Relaxed structures: R-3m HgIn(01-12) on Fm-3m Cu(100)

3 cells of HgIn(01-12) on 8 of Cu(100), with [2-1-10] along [001]; the film is strained by −1.2% and −2.7% in the plane and +2.5% along its normal. The learned potential PET-MAD placed the film on the substrate, for up to three pairs of terminations. DFT then relaxed up to 6 Å on each side of the interface, with the rest of the substrate held and the rest of the film rigid, and the same atoms of each slab alone.

The interface (56 Cu, 15 Hg and 15 In atoms), relaxed in r2SCAN+rVV10:
86
Lattice="2.5239 2.5239 0 -10.0957 10.0957 0 0 0 38.4" pbc="T T F"
Cu 0 2.523 6.976
Cu 2.524 2.523 6.976
Cu -2.524 5.047 6.976
Cu 0 5.047 6.976
Cu -5.048 7.571 6.976
Cu -2.524 7.571 6.976
Cu -7.572 10.095 6.976
Cu -5.048 10.095 6.976
Cu 1.261 1.261 8.694
Cu -1.263 3.784 8.694
Cu 1.261 3.784 8.694
Cu -3.787 6.308 8.694
Cu -1.263 6.308 8.694
Cu -6.311 8.832 8.694
Cu -3.787 8.832 8.694
Cu -6.311 11.356 8.694
Cu 0.001 0.001 10.472
Cu -2.523 2.525 10.472
Cu 0.001 2.525 10.472
Cu -5.047 5.049 10.472
Cu -2.523 5.049 10.472
Cu -7.571 7.573 10.472
Cu -5.047 7.573 10.472
Cu -7.571 10.097 10.472
Cu -1.262 1.262 12.226
Cu 1.262 1.262 12.226
Cu -3.786 3.786 12.226
Cu -1.262 3.786 12.226
Cu -6.31 6.31 12.226
Cu -3.786 6.31 12.226
Cu -8.834 8.834 12.226
Cu -6.31 8.834 12.226
Cu 0.003 2.522 13.987
Cu -2.532 5.041 13.989
Cu -0.006 5.044 13.989
Cu -7.574 7.581 13.988
Cu -5.051 7.572 13.985
Cu -2.529 7.564 13.988
Cu -10.088 10.098 13.99
Cu -7.569 10.105 13.99
Cu -1.26 1.261 15.746
Cu -3.796 8.834 15.739
Cu -1.281 3.782 15.751
Cu -3.796 6.288 15.752
Cu -1.284 6.291 15.765
Cu -8.82 8.851 15.768
Cu -6.315 8.858 15.755
Cu -8.81 11.363 15.762
Cu -5.062 7.57 17.448
Cu -0.007 2.53 17.462
Cu -2.564 5.009 17.518
Cu -0.02 5.018 17.537
Cu -7.552 7.601 17.529
Cu -2.567 7.555 17.538
Cu -10.063 10.125 17.527
Cu -7.537 10.127 17.565
Hg 1.13 1.794 19.726
In -1.14 3.341 19.734
Hg -1.418 6.177 19.695
In -4.24 6.467 19.712
Hg -5.815 8.72 19.728
In -8.703 8.993 19.739
Hg -0.859 2.066 22.519
Hg -4.271 5.403 22.546
In -4.706 8.313 22.549
Hg -7.626 8.748 22.549
In -1.278 5.026 22.564
In -8.006 11.742 22.566
In -0.29 1.406 25.456
Hg -0.711 4.35 25.456
In -3.655 4.771 25.456
Hg -4.076 7.715 25.456
In -7.021 8.136 25.456
Hg -7.441 11.081 25.456
In -0.055 3.658 28.293
In -3.42 7.023 28.293
In -6.786 10.389 28.293
Hg 0.347 0.73 28.395
Hg -3.018 4.095 28.395
Hg -6.383 7.46 28.395
In -2.022 3.087 31.09
In -5.387 6.453 31.09
In -8.752 9.818 31.09
Hg 0.918 2.67 31.441
Hg -2.447 6.035 31.441
Hg -5.812 9.401 31.441

The strained slab of R-3m HgIn(01-12) alone (15 Hg and 15 In atoms), relaxed in r2SCAN+rVV10:
30
Lattice="2.5239 2.5239 0 -10.0957 10.0957 0 0 0 25.6" pbc="T T F"
Hg 0.905 2.683 6.853
Hg -2.46 6.049 6.853
Hg -5.826 9.414 6.853
In -2.037 3.102 7.135
In -5.402 6.467 7.135
In -8.768 9.833 7.135
Hg -1.036 2.102 9.859
In -1.464 5.053 9.938
Hg -4.401 5.467 9.86
In -4.829 8.419 9.938
Hg -7.766 8.832 9.86
In -8.194 11.784 9.938
In -0.385 1.442 12.799
Hg -0.805 4.387 12.799
In -3.75 4.808 12.799
Hg -4.17 7.752 12.799
In -7.115 8.173 12.799
Hg -7.536 11.117 12.799
In -0.15 3.695 15.636
In -3.515 7.06 15.636
In -6.88 10.425 15.636
Hg 0.253 0.766 15.738
Hg -3.112 4.132 15.738
Hg -6.478 7.497 15.738
In -2.116 3.124 18.433
In -5.481 6.489 18.433
In -8.847 9.855 18.433
Hg 0.824 2.707 18.785
Hg -2.541 6.072 18.785
Hg -5.907 9.437 18.785
